Relaxed structures: Ge/Si0.1875Ge0.8125 on Si0.1875Ge0.8125(110)

Each layer is strained to the substrate's lattice, and an alloy is one quasirandom cell.

Bulk Si0.1875Ge0.8125, strained in its (110) plane (26 Ge and 6 Si atoms), relaxed in r2SCAN+rVV10:
32
Lattice="7.9323 0 0 0 11.218 0 0 0 7.9248" pbc="T T T"
Ge 3.965 0.011 0.99
Ge 7.931 0.028 0.96
Ge 1.984 4.231 1.008
Ge 5.95 4.23 0.955
Si 0.001 5.596 0.989
Si 3.967 5.612 0.962
Ge 1.981 9.822 0.979
Ge 5.949 9.822 0.987
Ge 3.971 6.984 2.945
Ge 7.928 6.983 2.943
Ge 0.026 1.431 2.968
Ge 3.939 1.432 2.967
Si 1.986 2.823 2.962
Ge 5.946 2.823 2.963
Ge 1.979 8.407 2.965
Ge 5.953 8.408 2.965
Ge 1.985 4.184 4.934
Ge 3.965 0.011 4.953
Ge 7.931 0.028 4.985
Ge 5.95 4.184 4.988
Ge 0.001 5.596 4.953
Ge 3.967 5.612 4.985
Ge 1.982 9.81 4.966
Ge 5.949 9.81 4.958
Ge 3.992 1.43 6.938
Si 7.907 1.43 6.939
Ge 1.956 2.794 6.942
Si 5.975 2.795 6.943
Ge 2.011 8.379 6.943
Ge 5.923 8.378 6.943
Ge 0.005 6.984 6.961
Si 3.962 6.983 6.962

A superlattice of the two layers (116 Ge and 12 Si atoms), relaxed in r2SCAN:
128
Lattice="7.9323 0 0 0 11.218 0 0 0 31.8862" pbc="T T T"
Ge 3.972 0.005 1.013
Ge 7.926 0.02 0.969
Ge 1.984 4.203 0.996
Ge 5.95 4.176 0.97
Ge 3.973 5.617 0.96
Ge 7.927 5.602 1.004
Ge 1.983 9.821 0.999
Ge 5.949 9.807 1.003
Ge -0.001 1.396 2.992
Ge 3.967 1.397 3.014
Ge 1.985 2.81 3.003
Ge 5.948 2.81 2.997
Ge 3.968 7.002 2.984
Ge 7.931 7.002 3.005
Ge 1.981 8.417 2.999
Ge 5.951 8.416 3.007
Ge 0.001 0.002 5.001
Ge 3.966 0.001 5.016
Ge 1.983 4.201 5.01
Ge 5.95 4.203 5.003
Ge 0.001 5.613 5.013
Ge 3.965 5.614 4.999
Ge 1.983 9.806 5.009
Ge 5.949 9.808 5.013
Ge 0 1.397 7.009
Ge 3.966 1.397 7.017
Ge 1.984 2.808 7.016
Ge 5.949 2.809 7.01
Ge 0 7.004 7.02
Ge 3.966 7.004 7.012
Ge 1.983 8.415 7.016
Ge 5.95 8.415 7.018
Ge 0 0.003 9.016
Ge 3.966 0.003 9.019
Ge 1.983 4.2 9.023
Ge 5.949 4.2 9.018
Ge 0 5.611 9.026
Ge 3.966 5.611 9.022
Ge 1.983 9.811 9.018
Ge 5.949 9.811 9.02
Ge 0 1.392 11.024
Ge 3.966 1.393 11.024
Ge 1.983 2.804 11.028
Ge 5.949 2.804 11.021
Ge 0 7.009 11.029
Ge 3.966 7.009 11.029
Ge 1.983 8.419 11.023
Ge 5.949 8.419 11.025
Ge 3.967 0.002 13.03
Ge 7.931 0.002 13.034
Ge 1.983 4.206 13.028
Ge 5.949 4.203 13.021
Ge 3.967 5.615 13.037
Ge 7.931 5.614 13.033
Ge 1.983 9.805 13.032
Ge 5.949 9.802 13.036
Ge 0.001 1.414 15.03
Ge 3.965 1.413 15.022
Ge 1.984 2.827 15.04
Ge 5.948 2.826 15.034
Ge 1.982 8.401 15.031
Ge 5.95 8.402 15.041
Ge 0.002 6.981 15.061
Ge 3.964 6.982 15.068
Ge 0.006 0.015 17.028
Ge 3.96 0.012 17.014
Ge 5.949 4.257 17.024
Si 0.005 5.606 17.023
Si 3.961 5.608 17.038
Ge 1.982 9.814 17.015
Ge 5.949 9.828 17.02
Ge 1.983 4.231 17.053
Ge 0.028 1.434 19.018
Ge 3.938 1.434 18.996
Si 1.985 2.823 19.003
Ge 5.947 2.823 19.008
Ge 3.969 6.987 19.002
Ge 7.929 6.987 18.98
Ge 1.981 8.407 19.006
Ge 5.951 8.409 18.998
Ge 3.966 0.015 20.986
Ge 7.931 0.03 21.032
Ge 1.985 4.185 20.973
Ge 5.95 4.182 21.033
Ge 0 5.596 20.988
Ge 3.968 5.611 21.033
Ge 1.982 9.814 21.005
Ge 5.949 9.812 20.993
Ge 3.993 1.433 22.975
Si 7.906 1.432 22.983
Ge 1.955 2.795 22.981
Si 5.976 2.796 22.987
Ge 0.005 6.985 22.996
Si 3.962 6.984 23.004
Ge 2.012 8.38 22.981
Ge 5.921 8.379 22.979
Ge 7.931 0.031 24.926
Ge 5.95 4.234 24.919
Si 0.001 5.597 24.946
Si 3.967 5.613 24.922
Ge 1.982 9.824 24.942
Ge 5.949 9.824 24.949
Ge 3.965 0.014 24.954
Ge 1.984 4.234 24.968
Ge 0.027 1.438 26.931
Ge 3.938 1.44 26.93
Si 1.986 2.829 26.922
Ge 5.946 2.829 26.928
Ge 3.971 6.982 26.902
Ge 7.928 6.98 26.9
Ge 1.978 8.405 26.927
Ge 5.953 8.406 26.925
Ge 0 0.03 28.942
Ge 3.964 0.014 28.912
Ge 1.985 4.181 28.898
Ge 0.001 5.595 28.911
Ge 3.966 5.612 28.94
Ge 1.982 9.816 28.925
Ge 5.949 9.819 28.912
Ge 5.95 4.183 28.958
Ge 3.994 1.417 30.909
Si 7.906 1.416 30.903
Ge 1.955 2.777 30.899
Si 5.976 2.779 30.905
Ge 0.003 7.008 30.897
Si 3.965 7.006 30.892
Ge 2.012 8.393 30.907
Ge 5.921 8.393 30.897
